Relaxed crystal structures

BaAl2C2 (P21/m), relaxed in r2SCAN:
{"group": "P2_1/m", "cell": {"a": 7.204, "b": 3.72, "c": 6.34, "beta": 105.94}, "sites": [["Ba", "2e", 0.7413, 0.25, 0.4587], ["Al", "2e", 0.3747, 0.25, 0.0122], ["Al", "2e", 0.8798, 0.25, 0.0067], ["C", "2e", 0.587, 0.25, 0.8491], ["C", "2e", 0.0888, 0.25, 0.8425]]}
